Relaxed crystal structures

CaPb2P2 (P63/mmc), relaxed in r2SCAN+rVV10:
{"group": "P6_3/mmc", "cell": {"a": 4.035, "c": 20.909}, "sites": [["Ca", "2a", 0, 0, 0], ["Pb", "4f", "1/3", "2/3", 0.1541], ["P", "4f", "1/3", "2/3", 0.584]]}

CaGa2P2 (P63/mmc), relaxed in r2SCAN+rVV10:
{"group": "P6_3/mmc", "cell": {"a": 3.828, "c": 16.322}, "sites": [["Ca", "2a", 0, 0, 0], ["Ga", "4f", "1/3", "2/3", 0.1754], ["P", "4f", "1/3", "2/3", 0.6151]]}

SrGa2P2 (P63/mmc), relaxed in r2SCAN+rVV10:
{"group": "P6_3/mmc", "cell": {"a": 3.898, "c": 16.818}, "sites": [["Sr", "2a", 0, 0, 0], ["Ga", "4f", "1/3", "2/3", 0.1775], ["P", "4f", "1/3", "2/3", 0.6211]]}

SrAl2P2 (P63/mmc), relaxed in r2SCAN+rVV10:
{"group": "P6_3/mmc", "cell": {"a": 3.889, "c": 17.24}, "sites": [["Sr", "2a", 0, 0, 0], ["Al", "4f", "1/3", "2/3", 0.1752], ["P", "4f", "1/3", "2/3", 0.6191]]}

BaAl2P2 (P63/mmc), relaxed in r2SCAN+rVV10:
{"group": "P6_3/mmc", "cell": {"a": 3.943, "c": 17.864}, "sites": [["Ba", "2a", 0, 0, 0], ["Al", "4f", "1/3", "2/3", 0.1776], ["P", "4f", "1/3", "2/3", 0.6255]]}

CaAl2P2 (P63/mmc), relaxed in r2SCAN+rVV10:
{"group": "P6_3/mmc", "cell": {"a": 3.821, "c": 16.716}, "sites": [["Ca", "2a", 0, 0, 0], ["Al", "4f", "1/3", "2/3", 0.1728], ["P", "4f", "1/3", "2/3", 0.6129]]}

MgAl2P2 (P63/mmc), relaxed in r2SCAN+rVV10:
{"group": "P6_3/mmc", "cell": {"a": 3.715, "c": 16.151}, "sites": [["Mg", "2a", 0, 0, 0], ["Al", "4f", "1/3", "2/3", 0.1699], ["P", "4f", "1/3", "2/3", 0.6037]]}

CaAl2P2 (R-3m), relaxed in r2SCAN+rVV10:
{"group": "R-3m", "cell": {"a": 3.831, "c": 24.98}, "sites": [["Ca", "3a", 0, 0, 0], ["Al", "6c", 0, 0, 0.4486], ["P", "6c", 0, 0, 0.2579]]}
